Relaxed structures: Fm-3m SrS(100) on P4/nmm NaMgAs(001)

1 cell of SrS(100) on 1 of NaMgAs(001), with [01-1] along [100]; the film is strained by +2.5% and +2.5% in the plane and −0.7% along its normal. The learned potential PET-MAD placed the film on the substrate, for up to three pairs of terminations. DFT then relaxed up to 6 Å on each side of the interface, with the rest of the substrate held and the rest of the film rigid, and the same atoms of each slab alone.

The interface (6 As, 6 Mg, 6 Na, 6 S and 6 Sr atoms), relaxed in r2SCAN+rVV10:
30
Lattice="4.3654 0 0 0 4.3654 0 0 0 50.4" pbc="T T F"
Na 4.359 2.186 6.955
As 2.172 0.003 7.876
Mg 2.173 2.184 9.435
Mg 4.353 4.365 9.433
As 4.358 2.185 10.963
Na 2.183 0 11.978
Na 0 2.183 13.886
As 2.183 0 14.931
Mg 0 0 16.474
Mg 2.183 2.183 16.474
As 0 2.183 18.017
Na 2.183 0 19.062
Na 0 2.183 20.97
As 2.192 0.007 22
Mg 0.009 0.007 23.54
Mg 2.192 2.19 23.54
As 0.01 2.191 25.095
Na 2.189 0.018 25.986
Sr 0.015 2.2 28.545
S 2.198 0.017 28.613
S 0.017 2.203 31.529
Sr 2.2 0.02 31.556
S 2.201 0.02 34.528
Sr 0.019 2.203 34.528
Sr 2.201 0.02 37.521
S 0.019 2.203 37.521
S 2.203 0.023 40.508
Sr 0.025 2.208 40.52
Sr 2.204 0.022 43.434
S 0.021 2.205 43.483

The strained slab of Fm-3m SrS(100) alone (6 S and 6 Sr atoms), relaxed in r2SCAN+rVV10:
12
Lattice="4.3654 0 0 0 4.3654 0 0 0 28" pbc="T T F"
S 2.207 0.026 6.539
Sr 0.025 2.209 6.588
Sr 2.209 0.026 9.503
S 0.023 2.208 9.521
S 2.206 0.022 12.506
Sr 0.023 2.205 12.506
Sr 2.206 0.022 15.499
S 0.023 2.205 15.499
S 2.207 0.025 18.485
Sr 0.029 2.21 18.498
Sr 2.208 0.024 21.412
S 0.025 2.207 21.461
